Relaxed crystal structures

NbN2 (I4/mcm), relaxed in r2SCAN:
{"group": "I4/mcm", "cell": {"a": 4.499, "c": 5.384}, "sites": [["Nb", "4a", 0, 0, 0.25], ["N", "8h", 0.1119, 0.6119, 0]]}
